Relaxed structures from a DFT study of CH3CH(CH3)CH3 adsorbed on Hf/N-terminated HfN(100)

They can include metastable forms and reference structures, such as a clean host or a free molecule. Learned potentials proposed many of the starting structures, and made any amorphous part.

A slab (C4H10Hf40N40), relaxed in rev-vdW-DF2 with the first 40 atoms held:
94
Lattice="10.1277 0 0 0 10.1277 0 0 0 25" pbc="T T F"
N 0.01 0 6
Hf 5.074 0 6
N 3.048 1.013 6
Hf 8.112 1.013 6
Hf 1.023 2.026 6
N 6.087 2.026 6
Hf 4.061 3.038 6
N 9.125 3.038 6
N 2.035 4.051 6
Hf 7.099 4.051 6
Hf 0.01 5.064 6
N 5.074 5.064 6
Hf 3.048 6.077 6
N 8.112 6.077 6
N 1.023 7.089 6
Hf 6.087 7.089 6
N 4.061 8.102 6
Hf 9.125 8.102 6
Hf 2.035 9.115 6
N 7.099 9.115 6
Hf 0.01 0 8.265
N 5.074 0 8.265
Hf 3.048 1.013 8.265
N 8.112 1.013 8.265
N 1.023 2.026 8.265
Hf 6.087 2.026 8.265
N 4.061 3.038 8.265
Hf 9.125 3.038 8.265
Hf 2.035 4.051 8.265
N 7.099 4.051 8.265
N 0.01 5.064 8.265
Hf 5.074 5.064 8.265
N 3.048 6.077 8.265
Hf 8.112 6.077 8.265
Hf 1.023 7.089 8.265
N 6.087 7.089 8.265
Hf 4.061 8.102 8.265
N 9.125 8.102 8.265
N 2.035 9.115 8.265
Hf 7.099 9.115 8.265
Hf 8.109 1.013 10.528
Hf 1.02 2.025 10.527
Hf 4.063 3.039 10.527
Hf 7.103 4.051 10.528
Hf 0.013 5.068 10.534
Hf 3.046 6.084 10.537
N 1.021 7.089 10.542
Hf 6.082 7.093 10.535
N 4.063 8.103 10.542
Hf 9.129 8.099 10.535
Hf 2.038 9.108 10.537
Hf 5.071 10.124 10.534
N 0.011 -0.001 10.555
N 3.046 1.012 10.555
N 6.085 2.025 10.558
N 9.126 3.039 10.558
N 2.038 4.052 10.554
N 5.073 5.065 10.555
N 8.111 6.078 10.557
N 7.101 9.114 10.557
Hf 0.007 0.006 12.711
Hf 3.049 1.019 12.711
Hf 6.087 2.026 12.717
Hf 9.125 3.038 12.717
Hf 2.035 4.045 12.71
Hf 5.076 5.058 12.71
Hf 8.112 6.076 12.715
Hf 1.026 7.091 12.718
Hf 4.058 8.101 12.718
Hf 7.099 9.116 12.715
N 8.112 1.013 12.848
N 1.023 2.027 12.847
N 4.061 3.038 12.848
N 7.099 4.051 12.849
N 3.051 6.071 12.839
N 2.033 9.12 12.841
N 5.073 0.001 12.854
N 0.01 5.063 12.853
N 6.088 7.088 12.853
N 9.123 8.104 12.854
H 1.535 6.367 15.121
H 4.082 7.215 15.123
H 1.02 8.107 15.25
H 3.45 8.917 15.251
C 1.328 7.209 15.816
C 3.742 8.013 15.817
H 0.474 6.9 16.436
H 4.61 8.278 16.438
H 3.262 5.428 16.739
C 2.575 7.49 16.662
C 2.991 6.238 17.436
H 2.311 8.28 17.389
H 2.174 5.872 18.076
H 3.864 6.435 18.077

A slab (C4H10Hf40N40), relaxed in rev-vdW-DF2 with the first 40 atoms held:
94
Lattice="10.1277 0 0 0 10.1277 0 0 0 25" pbc="T T F"
N 0.01 0 6
Hf 5.074 0 6
N 3.048 1.013 6
Hf 8.112 1.013 6
Hf 1.023 2.026 6
N 6.087 2.026 6
Hf 4.061 3.038 6
N 9.125 3.038 6
N 2.035 4.051 6
Hf 7.099 4.051 6
Hf 0.01 5.064 6
N 5.074 5.064 6
Hf 3.048 6.077 6
N 8.112 6.077 6
N 1.023 7.089 6
Hf 6.087 7.089 6
N 4.061 8.102 6
Hf 9.125 8.102 6
Hf 2.035 9.115 6
N 7.099 9.115 6
Hf 0.01 0 8.265
N 5.074 0 8.265
Hf 3.048 1.013 8.265
N 8.112 1.013 8.265
N 1.023 2.026 8.265
Hf 6.087 2.026 8.265
N 4.061 3.038 8.265
Hf 9.125 3.038 8.265
Hf 2.035 4.051 8.265
N 7.099 4.051 8.265
N 0.01 5.064 8.265
Hf 5.074 5.064 8.265
N 3.048 6.077 8.265
Hf 8.112 6.077 8.265
Hf 1.023 7.089 8.265
N 6.087 7.089 8.265
Hf 4.061 8.102 8.265
N 9.125 8.102 8.265
N 2.035 9.115 8.265
Hf 7.099 9.115 8.265
Hf 8.115 1.017 10.535
Hf 1.019 2.029 10.534
Hf 4.061 3.036 10.527
N 9.126 3.037 10.542
Hf 7.107 4.054 10.537
Hf 0.003 5.062 10.537
Hf 3.047 6.079 10.527
N 8.111 6.079 10.541
Hf 6.09 7.087 10.534
Hf 9.122 8.098 10.535
Hf 2.036 9.118 10.528
Hf 5.073 10.124 10.528
N 3.047 1.014 10.558
N 6.087 2.026 10.555
N 2.035 4.054 10.555
N 5.075 5.061 10.554
N 1.022 7.089 10.555
N 4.062 8.101 10.558
N 7.1 9.117 10.557
N 0.009 10.126 10.557
Hf 0.011 0 12.715
Hf 3.048 1.013 12.717
Hf 6.08 2.023 12.71
Hf 9.123 3.042 12.718
Hf 2.041 4.051 12.711
Hf 5.068 5.064 12.71
Hf 8.114 6.074 12.718
Hf 1.029 7.092 12.711
Hf 4.061 8.103 12.717
Hf 7.098 9.115 12.715
N 5.074 0 12.849
N 4.06 3.039 12.848
N 7.093 4.048 12.839
N 0.015 5.067 12.841
N 3.05 6.077 12.847
N 2.035 9.115 12.848
N 8.11 1.011 12.853
N 1.023 2.026 12.854
N 6.085 7.089 12.853
N 9.127 8.104 12.854
H 8.222 3.019 15.128
H 7.374 5.564 15.122
H 9.926 3.648 15.245
H 9.116 6.081 15.237
C 9.024 3.361 15.817
C 8.22 5.775 15.809
H 9.291 2.495 16.441
H 7.915 6.632 16.428
C 8.508 4.533 16.66
H 6.447 3.847 16.759
C 7.263 4.121 17.448
H 9.305 4.8 17.379
H 7.465 3.252 18.091
H 6.903 4.942 18.085

A slab (C4H10Hf40N40), relaxed in rev-vdW-DF2 with the first 40 atoms held:
94
Lattice="10.1277 0 0 0 10.1277 0 0 0 25" pbc="T T F"
N 0.01 0 6
Hf 5.074 0 6
N 3.048 1.013 6
Hf 8.112 1.013 6
Hf 1.023 2.026 6
N 6.087 2.026 6
Hf 4.061 3.038 6
N 9.125 3.038 6
N 2.035 4.051 6
Hf 7.099 4.051 6
Hf 0.01 5.064 6
N 5.074 5.064 6
Hf 3.048 6.077 6
N 8.112 6.077 6
N 1.023 7.089 6
Hf 6.087 7.089 6
N 4.061 8.102 6
Hf 9.125 8.102 6
Hf 2.035 9.115 6
N 7.099 9.115 6
Hf 0.01 0 8.265
N 5.074 0 8.265
Hf 3.048 1.013 8.265
N 8.112 1.013 8.265
N 1.023 2.026 8.265
Hf 6.087 2.026 8.265
N 4.061 3.038 8.265
Hf 9.125 3.038 8.265
Hf 2.035 4.051 8.265
N 7.099 4.051 8.265
N 0.01 5.064 8.265
Hf 5.074 5.064 8.265
N 3.048 6.077 8.265
Hf 8.112 6.077 8.265
Hf 1.023 7.089 8.265
N 6.087 7.089 8.265
Hf 4.061 8.102 8.265
N 9.125 8.102 8.265
N 2.035 9.115 8.265
Hf 7.099 9.115 8.265
Hf 8.109 1.013 10.528
Hf 1.02 2.025 10.527
Hf 4.063 3.039 10.527
Hf 7.103 4.051 10.528
Hf 0.013 5.068 10.534
Hf 3.046 6.084 10.537
N 1.021 7.089 10.542
Hf 6.082 7.093 10.535
N 4.063 8.103 10.542
Hf 9.129 8.099 10.535
Hf 2.038 9.108 10.537
Hf 5.071 10.124 10.534
N 0.011 -0.001 10.555
N 3.046 1.012 10.555
N 6.085 2.025 10.558
N 9.126 3.039 10.558
N 2.038 4.052 10.554
N 5.073 5.065 10.555
N 8.111 6.078 10.557
N 7.101 9.114 10.557
Hf 0.007 0.007 12.711
Hf 3.049 1.019 12.711
Hf 6.087 2.026 12.717
Hf 9.125 3.038 12.717
Hf 2.035 4.045 12.71
Hf 5.076 5.058 12.71
Hf 8.112 6.076 12.715
Hf 1.026 7.091 12.718
Hf 4.058 8.101 12.718
Hf 7.1 9.116 12.715
N 8.113 1.013 12.848
N 1.023 2.027 12.847
N 4.061 3.038 12.848
N 7.099 4.051 12.849
N 3.051 6.071 12.84
N 2.033 9.12 12.84
N 5.074 0.001 12.853
N 0.01 5.063 12.853
N 6.089 7.088 12.853
N 9.124 8.104 12.854
H 1.552 6.361 15.136
H 4.09 7.213 15.133
H 1.025 8.1 15.238
H 3.459 8.917 15.233
C 1.337 7.211 15.818
C 3.748 8.021 15.814
H 0.482 6.907 16.44
H 4.615 8.297 16.433
C 2.578 7.514 16.664
H 3.271 5.456 16.792
H 2.309 8.32 17.372
C 2.994 6.282 17.469
H 2.175 5.928 18.112
H 3.863 6.495 18.11

A slab (C4H10Hf40N40), relaxed in rev-vdW-DF2 with the first 40 atoms held:
94
Lattice="10.1277 0 0 0 10.1277 0 0 0 25" pbc="T T F"
N 0.01 0 6
Hf 5.074 0 6
N 3.048 1.013 6
Hf 8.112 1.013 6
Hf 1.023 2.026 6
N 6.087 2.026 6
Hf 4.061 3.038 6
N 9.125 3.038 6
N 2.035 4.051 6
Hf 7.099 4.051 6
Hf 0.01 5.064 6
N 5.074 5.064 6
Hf 3.048 6.077 6
N 8.112 6.077 6
N 1.023 7.089 6
Hf 6.087 7.089 6
N 4.061 8.102 6
Hf 9.125 8.102 6
Hf 2.035 9.115 6
N 7.099 9.115 6
Hf 0.01 0 8.265
N 5.074 0 8.265
Hf 3.048 1.013 8.265
N 8.112 1.013 8.265
N 1.023 2.026 8.265
Hf 6.087 2.026 8.265
N 4.061 3.038 8.265
Hf 9.125 3.038 8.265
Hf 2.035 4.051 8.265
N 7.099 4.051 8.265
N 0.01 5.064 8.265
Hf 5.074 5.064 8.265
N 3.048 6.077 8.265
Hf 8.112 6.077 8.265
Hf 1.023 7.089 8.265
N 6.087 7.089 8.265
Hf 4.061 8.102 8.265
N 9.125 8.102 8.265
N 2.035 9.115 8.265
Hf 7.099 9.115 8.265
Hf 5.069 0.001 10.534
N 3.048 1.014 10.542
Hf 8.112 1.014 10.529
Hf 1.027 2.024 10.535
Hf 4.058 3.035 10.536
Hf 7.099 4.054 10.529
Hf 0.009 5.062 10.529
Hf 3.049 6.077 10.532
Hf 6.087 7.091 10.532
N 4.062 8.101 10.545
Hf 9.125 8.1 10.529
Hf 2.039 9.118 10.534
N 6.087 2.026 10.554
N 9.126 3.037 10.557
N 2.035 4.052 10.555
N 5.073 5.063 10.557
N 8.112 6.077 10.557
N 1.024 7.09 10.556
N 7.098 9.117 10.556
N 0.01 10.126 10.553
Hf 0.004 0 12.71
Hf 3.049 1.013 12.716
Hf 6.091 2.028 12.71
Hf 9.124 3.039 12.716
Hf 2.035 4.052 12.714
Hf 5.074 5.065 12.717
Hf 8.112 6.077 12.717
Hf 1.021 7.088 12.713
Hf 4.06 8.104 12.708
Hf 7.101 9.114 12.714
N 5.077 0.001 12.842
N 8.112 1.013 12.85
N 7.1 4.051 12.85
N 2.033 9.113 12.841
N 1.021 2.025 12.855
N 4.063 3.04 12.856
N 0.01 5.064 12.85
N 3.047 6.077 12.854
N 6.087 7.09 12.853
N 9.124 8.103 12.851
H 3.832 8.735 15.13
H 2.262 0.565 15.192
H 4.003 1.094 15.234
C 3.204 0.553 15.776
C 3.629 9.25 16.1
H 1.595 8.469 16.17
H 5.737 9.744 16.355
H 3.003 1.129 16.694
C 2.507 8.478 16.79
C 4.931 9.223 16.897
H 2.8 7.434 16.98
H 5.261 8.191 17.086
H 2.254 8.942 17.757
H 4.8 9.723 17.87

A slab (C4H10Hf40N40), relaxed in rev-vdW-DF2 with the first 40 atoms held:
94
Lattice="10.1277 0 0 0 10.1277 0 0 0 25" pbc="T T F"
N 0.01 0 6
Hf 5.074 0 6
N 3.048 1.013 6
Hf 8.112 1.013 6
Hf 1.023 2.026 6
N 6.087 2.026 6
Hf 4.061 3.038 6
N 9.125 3.038 6
N 2.035 4.051 6
Hf 7.099 4.051 6
Hf 0.01 5.064 6
N 5.074 5.064 6
Hf 3.048 6.077 6
N 8.112 6.077 6
N 1.023 7.089 6
Hf 6.087 7.089 6
N 4.061 8.102 6
Hf 9.125 8.102 6
Hf 2.035 9.115 6
N 7.099 9.115 6
Hf 0.01 0 8.265
N 5.074 0 8.265
Hf 3.048 1.013 8.265
N 8.112 1.013 8.265
N 1.023 2.026 8.265
Hf 6.087 2.026 8.265
N 4.061 3.038 8.265
Hf 9.125 3.038 8.265
Hf 2.035 4.051 8.265
N 7.099 4.051 8.265
N 0.01 5.064 8.265
Hf 5.074 5.064 8.265
N 3.048 6.077 8.265
Hf 8.112 6.077 8.265
Hf 1.023 7.089 8.265
N 6.087 7.089 8.265
Hf 4.061 8.102 8.265
N 9.125 8.102 8.265
N 2.035 9.115 8.265
Hf 7.099 9.115 8.265
N 0.008 -0.001 10.541
Hf 5.069 0.003 10.535
N 3.05 1.014 10.542
Hf 8.117 1.01 10.535
Hf 1.025 2.018 10.537
Hf 4.058 3.035 10.534
Hf 7.096 4.051 10.528
Hf 0.008 5.063 10.527
Hf 3.051 6.077 10.527
Hf 6.09 7.089 10.528
Hf 9.128 8.106 10.534
Hf 2.033 9.122 10.537
N 6.088 2.025 10.557
N 9.126 3.037 10.555
N 2.033 4.05 10.555
N 5.073 5.063 10.558
N 8.113 6.077 10.558
N 1.025 7.09 10.554
N 4.06 8.103 10.555
N 7.098 9.116 10.557
Hf 0.013 0.002 12.718
Hf 3.045 1.011 12.718
Hf 6.087 2.026 12.715
Hf 9.123 3.044 12.711
Hf 2.036 4.057 12.711
Hf 5.074 5.064 12.717
Hf 8.112 6.076 12.717
Hf 1.022 7.083 12.71
Hf 4.064 8.096 12.71
Hf 7.099 9.114 12.715
N 1.02 2.03 12.841
N 7.1 4.051 12.848
N 0.01 5.065 12.847
N 3.048 6.075 12.848
N 6.086 7.089 12.849
N 2.038 9.109 12.839
N 8.111 1.014 12.854
N 4.061 3.039 12.854
N 9.125 8.101 12.853
N 5.076 10.125 12.853
H 3.071 0.118 15.123
H 0.524 9.391 15.118
H 0.007 1.003 15.25
H 2.435 1.818 15.255
C 0.316 0.104 15.813
C 2.728 0.913 15.819
H 3.595 1.179 16.442
H 9.589 9.92 16.433
C 1.561 0.385 16.661
H 2.252 8.451 16.731
H 1.296 1.172 17.391
C 1.98 9.259 17.432
H 1.163 8.888 18.069
H 2.852 9.455 18.074
